Relaxed structures: ZrAu2Al

In ZrAu2Al, every Zr atom was replaced by Mg or Y. Each began in the structure of ZrAu2Al, and the atoms and the lattice relaxed within its symmetry.

ZrAu2Al (Fm-3m), relaxed in AM05 (ABINIT):
{"group": "Fm-3m", "cell": {"a": 6.564}, "sites": [["Al", "4b", 0, 0, 0.5], ["Au", "8c", 0.25, 0.25, 0.25], ["Zr", "4a", 0, 0, 0]]}

ZrAu2Al (Fm-3m), relaxed in MS-PBEl (VASP):
{"group": "Fm-3m", "cell": {"a": 6.594}, "sites": [["Al", "4b", 0, 0, 0.5], ["Au", "8c", 0.25, 0.25, 0.25], ["Zr", "4a", 0, 0, 0]]}

MgAu2Al (Fm-3m), relaxed in MS-PBEl (VASP):
{"group": "Fm-3m", "cell": {"a": 6.424}, "sites": [["Al", "4b", 0, 0, 0.5], ["Au", "8c", 0.25, 0.25, 0.25], ["Mg", "4a", 0, 0, 0]]}

MgAu2Al (Fm-3m), relaxed in r2SCAN+rVV10 (VASP):
{"group": "Fm-3m", "cell": {"a": 6.41}, "sites": [["Al", "4b", 0, 0, 0.5], ["Au", "8c", 0.25, 0.25, 0.25], ["Mg", "4a", 0, 0, 0]]}

MgAu2Al (Fm-3m), relaxed in AM05 (SIESTA):
{"group": "Fm-3m", "cell": {"a": 6.422}, "sites": [["Al", "4b", 0, 0, 0.5], ["Au", "8c", 0.25, 0.25, 0.25], ["Mg", "4a", 0, 0, 0]]}

YAu2Al (Fm-3m), unstable to distortion according to a learned potential, relaxed in r2SCAN (VASP):
{"group": "Fm-3m", "cell": {"a": 6.789}, "sites": [["Al", "4b", 0, 0, 0.5], ["Au", "8c", 0.25, 0.25, 0.25], ["Y", "4a", 0, 0, 0]]}

YAu2Al (Fm-3m), unstable to distortion according to a learned potential, relaxed in AM05 (ABINIT):
{"group": "Fm-3m", "cell": {"a": 6.732}, "sites": [["Al", "4b", 0, 0, 0.5], ["Au", "8c", 0.25, 0.25, 0.25], ["Y", "4a", 0, 0, 0]]}

YAu2Al (Fm-3m), unstable to distortion according to a learned potential, relaxed in MS-PBEl (VASP):
{"group": "Fm-3m", "cell": {"a": 6.779}, "sites": [["Al", "4b", 0, 0, 0.5], ["Au", "8c", 0.25, 0.25, 0.25], ["Y", "4a", 0, 0, 0]]}

YAu2Al (Fm-3m), unstable to distortion according to a learned potential, relaxed in r2SCAN+rVV10 (VASP):
{"group": "Fm-3m", "cell": {"a": 6.767}, "sites": [["Al", "4b", 0, 0, 0.5], ["Au", "8c", 0.25, 0.25, 0.25], ["Y", "4a", 0, 0, 0]]}

YAu2Al (Fm-3m), held on the lattice of ZrAu2Al, relaxed in r2SCAN (VASP):
{"group": "Fm-3m", "cell": {"a": 6.609}, "sites": [["Al", "4b", 0, 0, 0.5], ["Au", "8c", 0.25, 0.25, 0.25], ["Y", "4a", 0, 0, 0]]}

YAu2Al (Fm-3m), held on the lattice of ZrAu2Al, relaxed in PBEsol (VASP):
{"group": "Fm-3m", "cell": {"a": 6.569}, "sites": [["Al", "4b", 0, 0, 0.5], ["Au", "8c", 0.25, 0.25, 0.25], ["Y", "4a", 0, 0, 0]]}

YAu2Al (Fm-3m), held on the lattice of ZrAu2Al, relaxed in MS-PBEl (VASP):
{"group": "Fm-3m", "cell": {"a": 6.594}, "sites": [["Al", "4b", 0, 0, 0.5], ["Au", "8c", 0.25, 0.25, 0.25], ["Y", "4a", 0, 0, 0]]}

YAu2Al (Fm-3m), held on the lattice of ZrAu2Al, relaxed in r2SCAN+rVV10 (VASP):
{"group": "Fm-3m", "cell": {"a": 6.592}, "sites": [["Al", "4b", 0, 0, 0.5], ["Au", "8c", 0.25, 0.25, 0.25], ["Y", "4a", 0, 0, 0]]}

YAu2Al (Fm-3m), held on the lattice of ZrAu2Al, relaxed in HSE06 (VASP):
{"group": "Fm-3m", "cell": {"a": 6.604}, "sites": [["Al", "4b", 0, 0, 0.5], ["Au", "8c", 0.25, 0.25, 0.25], ["Y", "4a", 0, 0, 0]]}

YAu2Al (Fm-3m), held on the lattice of ZrAu2Al, relaxed in AM05 (SIESTA):
{"group": "Fm-3m", "cell": {"a": 6.565}, "sites": [["Al", "4b", 0, 0, 0.5], ["Au", "8c", 0.25, 0.25, 0.25], ["Y", "4a", 0, 0, 0]]}
